Relaxed structures from a DFT study of an O vacancy near the interface of amorphous Al2O3 on amorphous In3GaZn2O8

They can include metastable forms and reference structures, such as a clean host or a free molecule. Learned potentials proposed many of the starting structures, and made any amorphous part.

A reaction's end (Al52Ga10H2In30O157Zn20, charge +2), relaxed in r2SCAN:
271
Lattice="11 0 0 0 11 0 0 0 26.1985" pbc="T T T"
O 7.539 9.482 0.244
O 0.334 10.086 0.22
In 8.24 3.531 0.387
In 2.552 3.768 0.625
O 5.543 7.162 0.608
Zn 6.929 0.238 0.814
Zn 3.583 0.361 0.779
O 9.233 5.194 0.999
Ga 5.724 5.275 1.038
O 5.974 3.208 1.144
In 3.483 7.473 1.115
In 9.402 9.145 1.062
O 1.337 7.756 1.176
O 3.847 5.235 1.422
In 0.085 6.069 1.397
Zn 0.047 2.483 1.613
O 9.185 2.263 1.711
O 3.267 9.692 1.739
O 3.274 2.068 1.909
Zn 1.335 9.74 1.964
O 1.049 4.016 2.285
O 5.821 0.126 2.43
O 9.441 7.526 2.389
O 0.857 0.848 2.555
O 8.828 10.558 2.552
O 6.523 5.646 2.742
Zn 8.448 5.772 2.681
In 5.311 2.14 2.767
O 3.97 7.28 3.192
Zn 4.076 5.182 3.415
Ga 10.308 0.165 3.451
Ga 2.314 1.614 3.478
Zn 8.844 2.78 3.516
O 0.561 6.564 3.627
O 0.212 9.498 3.623
In 4.271 9.514 3.564
O 7.144 2.007 3.922
O 9.425 4.551 4
Ga 10.181 7.788 4.093
In 7.238 10.75 4.118
O 4.663 3.519 4.189
O 3.497 0.414 4.27
In 0.622 4.49 4.31
Zn 2.311 7.166 4.272
O 6.123 8.982 4.251
In 6.348 6.926 4.509
O 10.034 1.549 4.59
O 2.636 5.334 4.844
O 1.745 2.629 4.931
O 8.504 7.168 4.974
O 2.902 8.777 5.205
Zn 1.144 9.572 5.362
In 6.243 2.921 5.586
O 8.771 10.224 5.572
O 6.796 5.039 5.651
O 10.801 8.177 5.895
Zn 4.237 0.568 6.028
O 6.272 0.58 5.955
In 8.912 5.063 6.012
In 3.057 3.958 6.251
O 0.076 4.894 6.313
O 5.143 7.003 6.26
In 9.116 1.107 6.422
Zn 1.119 1.666 6.541
O 4.429 2.433 6.638
O 8.08 3.007 6.701
In 8.811 8.447 6.762
O 1.166 10.731 6.87
Zn 0.352 6.635 7.02
In 3.853 8.325 7.078
Zn 5.801 5.515 7.261
O 10.543 2.041 7.525
O 9.306 6.495 7.624
O 4.256 10.367 7.607
O 2.04 2.936 7.865
O 1.743 7.825 7.854
O 7.142 8.818 7.949
In 6.386 10.812 7.927
O 4.122 4.775 8.063
Ga 0.907 9.539 8.212
O 8.3 0.625 8.343
In 3.955 2.552 8.716
In 7.716 2.798 8.762
O 10.159 9.258 8.847
O 5.899 1.748 8.931
O 6.786 4.845 8.885
In 0.293 3.058 9.114
Zn 8.551 5.707 9.198
O 4.359 8.087 9.199
O 9.346 3.934 9.709
Zn 2.282 7.566 9.76
In 6.539 8.226 9.833
O 1.794 9.683 9.85
In 3.917 10.136 9.848
O 3.232 1.103 10.044
In 4.848 5.241 9.991
In 9.3 0.084 10.068
O 6.04 10.268 10.195
O 10.853 1.355 10.368
O 8.501 7.285 10.399
Ga 10.165 8.127 10.375
Zn 1.486 0.464 10.701
O 4.454 3.338 10.701
O 0.547 6.982 10.664
O 1.399 3.76 10.798
Zn 5.937 1.414 10.865
O 7.937 1.64 10.858
O 3.24 6.369 10.987
O 6.026 6.557 11.079
O 9.864 9.588 11.563
Ga 2.937 2.837 11.664
In 8.863 3.222 11.688
H 0.406 3.415 11.838
In 1.57 5.584 11.958
O 3.76 9.52 12.014
Zn 7.795 6.611 12.161
In 4.537 7.486 12.276
O 2.058 1.351 12.371
O 10.684 3.408 12.595
O 5.342 1.204 12.666
O 7.921 4.738 12.664
O 6.29 8.54 12.729
Zn 5.528 10.314 12.804
O 2.881 4.185 12.945
Ga 9.943 8.982 13.319
O 8.725 7.608 13.546
H 10.26 1.067 13.628
Ga 0.882 1.344 13.742
O 0.634 8.326 13.705
In 2.492 9.369 13.653
O 0.605 5.631 13.833
O 3.394 7.398 13.947
Ga 6.006 1.934 14.197
Al 10.921 4.091 14.236
O 7.875 2.338 14.26
O 5.769 3.781 14.265
Al 7.56 4.202 14.323
Zn 3.957 4.421 14.427
In 7.149 8.522 14.641
O 1.417 10.851 14.612
O 6.388 10.498 14.684
O 0.962 2.818 14.812
Al 0.686 7.012 14.895
O 9.457 9.924 14.868
O 9.405 4.418 15.068
In 9.159 1.02 15.348
O 7.285 5.675 15.388
O 3.113 9.282 15.703
Al 3.654 7.549 15.837
O 5.319 1.567 15.94
O 4.092 5.718 15.928
O 10.203 7.206 15.869
Al 8.962 5.936 15.997
O 5.638 7.656 15.95
O 1.918 6.758 16.082
Al 6.144 0.037 16.339
O 3.038 3.483 16.312
Al 9.8 8.916 16.35
Al 1.9 10.434 16.319
Al 5.793 5.838 16.447
Al 1.274 2.6 16.607
O 8.101 8.454 16.645
O 10.407 2.02 16.738
Al 2.378 5.136 16.71
O 7.827 0.363 16.841
O 2.097 1.077 16.88
O 0.325 9.663 16.949
Al 4.573 2.835 16.986
O 0.629 4.302 16.975
O 5.758 4.156 17.257
Al 9.803 3.568 17.419
O 5.496 9.802 17.404
Al 6.56 8.255 17.519
O 8.899 5.138 17.565
O 8.061 2.854 17.824
O 3.829 7.691 17.852
O 6.636 6.403 17.99
Al 7.281 4.419 18.153
O 2.609 10.194 18.201
Al 7.909 1.213 18.398
Al 4.099 9.337 18.368
O 4.211 1.99 18.464
O 2.524 5.282 18.454
Al 2.546 1.085 18.727
O 1.434 2.572 18.728
Al 0.843 9.595 18.699
Al 2.707 6.931 18.984
Al 1.109 4.363 19.147
O 6.457 0.589 19.181
O 10.22 3.484 19.202
O 1.325 7.972 19.174
O 6.833 8.547 19.265
O 10.154 9.09 19.287
O 9.336 0.867 19.381
O 0.825 0.214 19.53
Al 10.892 1.832 19.526
O 0.034 5.745 19.468
Al 7.211 6.816 19.724
O 7.509 4.724 19.894
Al 10.658 7.432 19.935
Al 5.059 1.53 19.993
Al 9.429 5.038 19.987
O 8.92 6.809 20.053
O 4.522 9.337 20.149
Al 6.363 9.983 20.325
Al 9.456 10.337 20.287
O 3.335 0.86 20.413
O 3.43 6.766 20.572
O 1.843 4.296 20.907
O 5.924 6.387 20.879
O 5.9 2.827 20.972
O 7.954 10.224 21.099
O 0.453 1.908 21.249
Al 6.116 4.631 21.335
Al 4.821 7.754 21.333
O 5.546 0.355 21.403
Al 0.954 0.195 21.468
O 2.05 9.811 21.535
Al 3.772 10.453 21.508
O 0.133 7.431 21.646
O 9.825 4.638 21.663
Al 2.934 5.491 21.67
O 10.409 10.413 21.739
O 6.164 8.784 21.978
Al 1.36 3.089 22.107
O 4.354 4.568 22.213
Al 6.487 1.669 22.313
Al 1.68 8.159 22.407
Al 0.099 5.762 22.561
O 3.607 8.303 22.587
O 8.151 2.268 22.687
Al 7.54 9.573 22.689
O 7.168 4.844 22.832
O 1.88 6.309 22.818
O 2.754 2.406 23.005
Al 8.781 4.044 22.966
O 0.638 4.051 23.342
O 3.954 10.908 23.312
O 0.996 0.43 23.424
Al 10.441 10.013 23.442
Al 4.127 3.393 23.519
O 8.972 8.906 23.492
O 7.01 0.085 23.587
O 5.567 2.376 23.694
O 9.843 5.889 23.827
Al 2.627 0.86 23.889
O 0.732 8.819 23.874
O 4.99 6.452 24.037
Al 6.531 5.768 24.228
Al 4.117 7.911 24.219
Al 8.507 1.483 24.271
Al 9.235 7.382 24.443
Al 5.384 10.803 24.368
O 9.816 0.327 24.582
O 9.311 3.353 24.596
O 7.532 7.117 24.846
O 5.359 9.098 24.822
Al 0.029 3.89 24.965
O 3.989 3.398 25.298
Al 0.502 0.633 25.38
O 2.794 8.044 25.356
O 2.316 0.632 25.565
Al 5.662 2.586 25.595
O 6.563 4.612 25.569
Al 1.006 8.422 25.636
O 7.434 1.784 25.666
O 5.157 0.768 25.846
O 10.252 7.776 25.825
Al 6.523 8.212 25.828
O 0.437 2.365 25.86
O 0.997 4.98 25.97

A reaction's end (Al52Ga10H2In30O157Zn20, charge +2), relaxed in r2SCAN:
271
Lattice="11 0 0 0 11 0 0 0 26.1985" pbc="T T T"
O 0.327 10.084 0.219
O 7.53 9.482 0.263
In 8.236 3.53 0.392
In 2.55 3.78 0.628
O 5.542 7.163 0.604
Zn 6.904 0.24 0.814
Zn 3.568 0.38 0.78
O 9.224 5.2 1
Ga 5.728 5.282 1.038
In 3.479 7.481 1.101
In 9.393 9.138 1.083
O 5.974 3.215 1.158
O 1.33 7.751 1.169
O 3.851 5.241 1.421
In 0.086 6.06 1.407
Zn 0.048 2.488 1.612
O 9.184 2.274 1.726
O 3.271 9.703 1.736
O 3.288 2.083 1.922
Zn 1.337 9.734 1.956
O 1.039 4.036 2.282
O 9.442 7.525 2.424
O 5.84 0.146 2.456
O 0.863 0.852 2.554
O 8.853 10.554 2.584
Zn 8.454 5.765 2.69
In 5.326 2.16 2.803
O 6.524 5.656 2.756
O 3.972 7.297 3.17
Zn 4.122 5.216 3.407
Ga 10.334 0.162 3.478
Ga 2.326 1.596 3.475
Zn 8.871 2.789 3.535
O 0.573 6.571 3.647
O 0.242 9.496 3.634
In 4.302 9.513 3.552
O 7.169 2.017 3.949
O 9.446 4.564 4.016
Ga 10.196 7.795 4.127
In 7.27 10.749 4.144
O 4.698 3.559 4.232
O 6.16 8.976 4.225
O 3.522 0.41 4.273
In 0.647 4.497 4.326
Zn 2.329 7.179 4.267
In 6.404 6.935 4.538
O 10.063 1.556 4.614
O 2.659 5.351 4.832
O 1.772 2.628 4.916
O 8.534 7.185 5.035
O 2.979 8.754 5.224
Zn 1.213 9.542 5.346
In 6.32 2.904 5.639
O 8.811 10.22 5.607
O 6.84 5.024 5.673
O 10.845 8.183 5.92
Zn 4.279 0.534 6.032
O 6.315 0.553 5.98
In 8.949 5.089 6.036
In 3.176 3.934 6.156
O 0.094 4.876 6.344
O 5.258 7.049 6.322
In 9.178 1.11 6.457
Zn 1.204 1.644 6.543
O 4.492 2.403 6.628
O 8.182 3.02 6.758
In 8.846 8.473 6.845
O 1.315 10.71 6.834
Zn 0.398 6.636 7.03
In 3.913 8.32 7.127
Zn 5.886 5.533 7.298
O 4.293 10.359 7.626
O 10.672 1.802 7.676
O 9.373 6.516 7.657
O 2.102 2.993 7.776
O 1.809 7.833 7.871
In 6.409 10.813 7.982
O 4.213 4.78 8.067
O 7.23 8.842 8.141
Ga 0.975 9.557 8.188
O 8.318 0.633 8.34
In 4.006 2.606 8.692
In 7.774 2.83 8.834
O 10.212 9.277 8.81
O 5.94 1.79 8.916
O 6.878 4.861 8.916
In 0.393 3.129 9.048
Zn 8.629 5.724 9.231
O 4.396 8.135 9.312
O 9.498 3.975 9.727
Zn 2.351 7.564 9.769
O 1.776 9.76 9.856
In 3.901 10.209 9.856
In 9.373 0.108 10.003
O 3.167 1.178 9.963
In 4.936 5.252 10.012
In 6.615 8.329 10.084
O 6.005 10.385 10.223
Ga 10.23 8.139 10.343
O 10.799 1.494 10.536
O 8.58 7.277 10.457
O 0.607 6.994 10.638
Zn 1.461 0.544 10.713
O 4.546 3.339 10.701
O 1.494 3.784 10.702
O 8 1.735 10.81
Zn 6.001 1.504 10.88
O 3.271 6.327 10.987
O 6.114 6.489 11.196
O 9.939 9.613 11.511
Ga 2.98 2.877 11.591
In 9.374 3.01 11.655
In 1.539 5.512 11.902
O 3.666 9.563 12.023
Zn 7.967 6.357 12.136
In 4.52 7.525 12.213
O 2.207 1.366 12.357
H 8.069 0.393 12.513
O 6.247 8.685 12.539
O 5.322 1.283 12.667
O 8.348 4.556 12.731
Zn 5.39 10.397 12.816
O 2.888 4.195 12.919
H 7.963 10.853 13.015
Ga 9.892 8.984 13.254
O 10.401 2.439 13.365
O 8.642 7.639 13.469
O 0.554 8.217 13.64
In 2.352 9.337 13.601
O 0.352 5.434 13.7
Ga 1.12 1.553 13.761
O 3.405 7.397 13.898
O 5.818 3.876 14.147
Ga 5.938 2.02 14.202
Al 7.642 4.147 14.334
Zn 4.025 4.574 14.306
O 7.78 2.31 14.446
Al 10.828 3.887 14.385
In 7.034 8.475 14.526
O 1.214 10.899 14.521
O 6.26 10.415 14.683
Al 0.567 6.845 14.772
O 9.465 9.983 14.797
O 1.211 2.946 14.917
In 9.116 1.034 15.388
O 9.416 4.331 15.359
O 7.302 5.657 15.37
O 2.958 9.266 15.629
O 10.159 7.178 15.816
Al 3.586 7.537 15.775
O 5.278 1.578 15.926
O 4.082 5.707 15.901
O 1.859 6.643 15.911
O 5.598 7.645 15.895
Al 8.904 5.962 16.112
Al 6.087 0.026 16.311
Al 9.762 8.911 16.26
Al 1.784 10.441 16.253
Al 5.785 5.828 16.425
O 3.051 3.478 16.469
O 8.073 8.415 16.556
O 10.43 2.024 16.672
Al 1.337 2.61 16.7
Al 2.382 5.117 16.698
O 7.774 0.311 16.841
O 2.096 1.04 16.851
O 0.251 9.667 16.924
Al 4.569 2.818 17.032
O 0.618 4.3 17.053
O 5.754 4.147 17.248
Al 9.782 3.59 17.337
O 5.441 9.787 17.376
Al 6.542 8.269 17.471
O 8.858 5.162 17.68
O 8.051 2.823 17.78
O 3.74 7.692 17.781
O 6.592 6.431 17.958
Al 7.258 4.364 18.17
O 2.561 10.167 18.194
Al 7.877 1.188 18.387
O 2.492 5.307 18.441
Al 4.054 9.319 18.35
O 4.202 1.928 18.48
Al 2.526 1.03 18.73
O 1.425 2.537 18.708
Al 0.794 9.586 18.678
Al 2.665 6.941 18.973
Al 1.062 4.367 19.091
O 6.435 0.573 19.188
O 10.199 3.468 19.159
O 1.275 7.965 19.152
O 6.823 8.563 19.223
O 10.116 9.086 19.288
O 9.312 0.859 19.36
O 0.791 0.202 19.516
Al 10.865 1.829 19.513
O 0 5.745 19.468
Al 7.173 6.83 19.694
O 7.457 4.688 19.897
Al 9.392 5.027 19.941
Al 10.613 7.428 19.931
Al 5.027 1.496 20.017
O 8.874 6.8 20.044
O 4.499 9.313 20.128
Al 6.344 9.972 20.312
Al 9.432 10.338 20.285
O 3.293 0.825 20.431
O 3.401 6.774 20.554
O 5.894 6.379 20.849
O 1.818 4.287 20.873
O 5.864 2.803 20.983
O 7.93 10.225 21.096
O 0.435 1.901 21.233
Al 6.093 4.62 21.322
Al 4.8 7.742 21.318
O 5.515 0.326 21.408
Al 0.939 0.189 21.454
O 2.012 9.786 21.527
Al 3.742 10.408 21.521
O 9.787 4.636 21.633
Al 2.905 5.481 21.637
O 0.093 7.431 21.64
O 10.386 10.422 21.735
O 6.153 8.764 21.956
Al 1.342 3.09 22.084
O 4.33 4.57 22.2
Al 6.465 1.648 22.321
Al 1.645 8.15 22.397
Al 0.065 5.756 22.531
O 3.597 8.317 22.573
O 8.129 2.263 22.683
Al 7.516 9.569 22.683
O 7.141 4.842 22.824
O 1.855 6.305 22.788
Al 8.756 4.042 22.946
O 2.733 2.415 23
O 0.61 4.049 23.318
O 3.927 10.902 23.321
O 0.981 0.423 23.42
Al 10.422 10.017 23.437
Al 4.111 3.397 23.513
O 8.951 8.911 23.492
O 6.98 0.082 23.58
O 5.546 2.37 23.697
O 9.826 5.89 23.814
Al 2.607 0.87 23.886
O 0.705 8.81 23.87
O 4.975 6.457 24.029
Al 6.516 5.768 24.222
Al 4.106 7.919 24.207
Al 8.506 1.502 24.273
Al 9.225 7.384 24.438
Al 5.362 10.809 24.371
O 9.801 0.331 24.581
O 9.293 3.356 24.584
O 7.52 7.116 24.841
O 5.352 9.1 24.819
Al 0.016 3.893 24.949
O 3.979 3.405 25.297
O 2.781 8.05 25.345
Al 0.485 0.635 25.379
O 2.3 0.654 25.566
Al 5.653 2.596 25.598
O 6.551 4.609 25.565
Al 0.987 8.419 25.631
O 7.425 1.788 25.667
O 10.233 7.776 25.831
Al 6.52 8.216 25.825
O 5.149 0.772 25.854
O 0.407 2.368 25.855
O 0.988 4.978 25.96

A reaction's end (Al52Ga10H2In30O157Zn20, charge +2), relaxed in r2SCAN:
271
Lattice="11 0 0 0 11 0 0 0 26.1985" pbc="T T T"
O 7.556 9.488 0.236
O 0.35 10.073 0.205
In 8.249 3.536 0.406
In 2.565 3.744 0.635
O 5.55 7.165 0.615
Zn 3.632 0.332 0.783
Zn 6.974 0.252 0.82
O 9.236 5.197 1.007
Ga 5.733 5.276 1.043
In 3.481 7.457 1.106
In 9.412 9.126 1.061
O 5.997 3.201 1.15
O 1.333 7.74 1.165
O 3.857 5.219 1.418
In 0.097 6.044 1.411
Zn 0.053 2.446 1.618
O 9.19 2.244 1.71
O 3.275 9.67 1.741
O 3.293 2.039 1.913
Zn 1.34 9.725 1.957
O 1.048 3.99 2.277
O 5.84 0.119 2.419
O 9.437 7.513 2.389
O 0.853 0.807 2.554
O 8.834 10.54 2.554
Zn 8.445 5.761 2.695
In 5.329 2.13 2.773
O 6.518 5.63 2.755
O 3.948 7.251 3.183
Zn 4.08 5.163 3.411
Ga 10.308 0.127 3.477
Ga 2.326 1.556 3.463
Zn 8.855 2.74 3.525
O 0.544 6.522 3.62
O 0.214 9.46 3.617
In 4.26 9.461 3.576
O 7.151 1.976 3.938
O 9.415 4.519 3.999
Ga 10.17 7.755 4.098
In 7.235 10.71 4.122
O 4.666 3.502 4.206
O 6.12 8.942 4.242
O 3.503 0.363 4.278
In 0.61 4.443 4.312
Zn 2.294 7.117 4.265
In 6.345 6.889 4.541
O 10.033 1.513 4.616
O 2.62 5.287 4.829
O 1.736 2.575 4.891
O 8.494 7.131 4.975
O 2.902 8.711 5.213
Zn 1.144 9.507 5.347
In 6.269 2.881 5.608
O 8.789 10.183 5.562
O 6.792 4.996 5.68
O 10.797 8.121 5.892
Zn 4.258 0.514 6.036
O 6.297 0.523 5.979
In 8.903 5.031 6.017
In 3.094 3.867 6.175
O 0.047 4.831 6.319
O 5.119 6.941 6.275
In 9.089 1.058 6.45
Zn 1.111 1.572 6.492
O 4.476 2.378 6.638
O 8.101 2.97 6.738
In 8.804 8.422 6.778
O 1.217 10.645 6.853
Zn 0.331 6.572 7.035
In 3.805 8.244 7.098
Zn 5.782 5.463 7.296
O 10.578 1.828 7.591
O 9.291 6.47 7.623
O 4.245 10.304 7.618
O 2.051 2.838 7.733
O 1.699 7.755 7.888
O 7.1 8.786 7.93
In 6.355 10.785 7.981
O 4.097 4.709 8.076
Ga 0.856 9.476 8.19
O 8.257 0.595 8.382
In 3.919 2.537 8.705
In 7.686 2.786 8.803
O 10.098 9.212 8.803
O 6.75 4.827 8.926
O 5.863 1.702 8.971
In 0.333 3.006 9.064
Zn 8.539 5.659 9.188
O 4.288 7.993 9.199
O 9.395 3.92 9.637
Zn 2.156 7.485 9.828
In 6.452 8.105 9.767
O 1.714 9.658 9.835
In 3.834 10.107 9.801
O 3.155 1.098 10.034
In 4.702 5.237 10.025
In 9.246 0.091 10.102
O 5.97 10.121 10.25
Ga 10.072 8.073 10.324
O 1.703 3.746 10.438
O 8.406 7.237 10.384
O 10.765 1.393 10.468
Zn 1.392 0.426 10.691
O 4.527 3.286 10.746
O 0.405 6.88 10.658
O 7.911 1.754 10.89
Zn 5.902 1.808 10.965
O 3.096 6.298 11.063
O 5.928 6.524 11.138
O 9.806 9.539 11.527
Ga 2.891 2.738 11.572
In 9.114 3.218 11.657
In 1.334 5.277 11.881
O 3.663 9.478 11.927
Zn 7.739 6.531 12.152
In 4.416 7.46 12.287
Zn 5.566 10.291 12.315
O 2.019 1.267 12.355
O 10.806 3.638 12.608
O 5.323 1.124 12.664
O 7.959 4.675 12.663
O 6.154 8.569 12.815
O 2.808 4.048 12.896
Ga 9.947 8.88 13.264
O 8.652 7.586 13.516
H 10.207 1.153 13.613
In 2.494 9.462 13.643
Ga 0.859 1.404 13.726
O 0.652 8.355 13.702
O 0.715 5.638 13.931
O 3.357 7.492 13.999
Ga 5.967 1.798 14.224
O 5.66 3.684 14.23
Al 7.396 4.154 14.246
O 7.804 2.372 14.271
Al 10.952 4.121 14.278
Zn 3.877 4.383 14.358
In 7.139 8.634 14.611
O 1.386 10.907 14.627
O 9.496 9.854 14.814
O 6.738 10.745 14.767
O 0.966 2.817 14.868
Al 0.763 7.053 14.903
In 8.899 0.842 15.11
O 9.561 4.336 15.354
O 7.305 5.587 15.372
O 3.135 9.358 15.719
O 10.229 7.216 15.844
Al 3.671 7.61 15.831
O 4.098 5.738 15.864
O 5.668 7.672 15.923
O 5.351 1.557 16.021
Al 8.975 5.947 16
O 1.943 6.832 16.158
O 3.083 3.51 16.326
Al 9.826 8.912 16.333
Al 1.897 10.476 16.314
Al 5.797 5.851 16.411
Al 6.27 0.099 16.46
Al 1.423 2.661 16.608
O 8.115 8.47 16.615
O 10.401 1.948 16.69
Al 2.446 5.196 16.702
O 2.109 1.101 16.917
O 7.971 0.381 16.951
Al 4.611 2.856 17.014
O 0.696 4.293 17.027
O 0.316 9.725 16.967
H 10.304 1.219 17.32
Al 9.819 3.678 17.288
O 5.763 4.19 17.261
O 5.538 9.812 17.382
Al 6.582 8.256 17.502
O 8.917 5.243 17.626
O 8.094 2.925 17.774
O 3.871 7.726 17.843
O 6.639 6.424 17.969
Al 7.298 4.483 18.139
O 2.627 10.226 18.23
Al 4.126 9.374 18.349
Al 7.941 1.321 18.445
O 2.578 5.314 18.449
O 4.212 2.033 18.497
Al 0.871 9.635 18.718
Al 2.562 1.106 18.768
O 1.467 2.596 18.765
Al 2.732 6.971 18.969
O 6.468 0.653 19.143
O 10.24 3.518 19.128
Al 1.132 4.405 19.099
O 1.347 8.006 19.165
O 6.854 8.569 19.248
O 10.183 9.135 19.299
O 9.394 0.946 19.382
O 0.067 5.786 19.443
O 0.839 0.263 19.554
Al 10.937 1.925 19.61
Al 7.232 6.841 19.719
O 7.517 4.757 19.885
Al 9.453 5.069 19.927
Al 10.677 7.465 19.925
Al 5.073 1.571 20.014
O 8.942 6.842 20.043
O 4.547 9.375 20.133
Al 6.385 10.007 20.309
Al 9.497 10.393 20.285
O 3.346 0.895 20.448
O 3.45 6.807 20.56
O 1.857 4.334 20.898
O 5.943 6.416 20.874
O 5.934 2.853 20.981
O 7.979 10.274 21.069
O 0.478 1.946 21.305
Al 6.145 4.658 21.332
Al 4.843 7.785 21.317
O 5.579 0.383 21.382
Al 0.986 0.226 21.506
O 2.07 9.828 21.529
Al 3.797 10.472 21.511
O 9.859 4.651 21.609
O 0.15 7.46 21.635
Al 2.958 5.524 21.654
O 10.427 10.46 21.752
O 6.193 8.816 21.949
Al 1.401 3.142 22.121
O 4.374 4.595 22.203
Al 6.525 1.69 22.329
Al 1.698 8.183 22.398
Al 0.11 5.786 22.525
O 3.638 8.328 22.582
O 8.187 2.311 22.691
Al 7.561 9.613 22.663
O 7.189 4.877 22.831
O 1.896 6.336 22.803
O 2.779 2.449 23.025
Al 8.832 4.131 22.969
O 0.644 4.091 23.344
O 3.987 10.938 23.306
O 1.047 0.446 23.434
Al 10.445 10.02 23.445
Al 4.159 3.434 23.527
O 8.976 8.923 23.474
O 7.015 0.105 23.562
O 5.594 2.411 23.695
O 9.792 5.899 23.75
Al 2.673 0.895 23.904
O 0.743 8.832 23.864
O 4.989 6.45 24.049
Al 6.538 5.776 24.234
Al 4.126 7.916 24.217
Al 8.579 1.559 24.275
Al 9.226 7.391 24.417
Al 5.413 10.807 24.366
O 9.849 0.35 24.572
O 9.348 3.375 24.602
O 7.533 7.129 24.846
O 5.367 9.102 24.822
Al 0.071 3.87 24.974
O 4.009 3.401 25.307
O 2.797 8.04 25.348
Al 0.544 0.619 25.374
O 2.357 0.627 25.575
Al 5.686 2.591 25.594
O 6.575 4.619 25.575
Al 1.008 8.412 25.625
O 7.466 1.798 25.654
O 5.19 0.774 25.84
O 10.254 7.769 25.794
Al 6.529 8.221 25.835
O 0.475 2.351 25.863
O 1.014 4.975 25.973
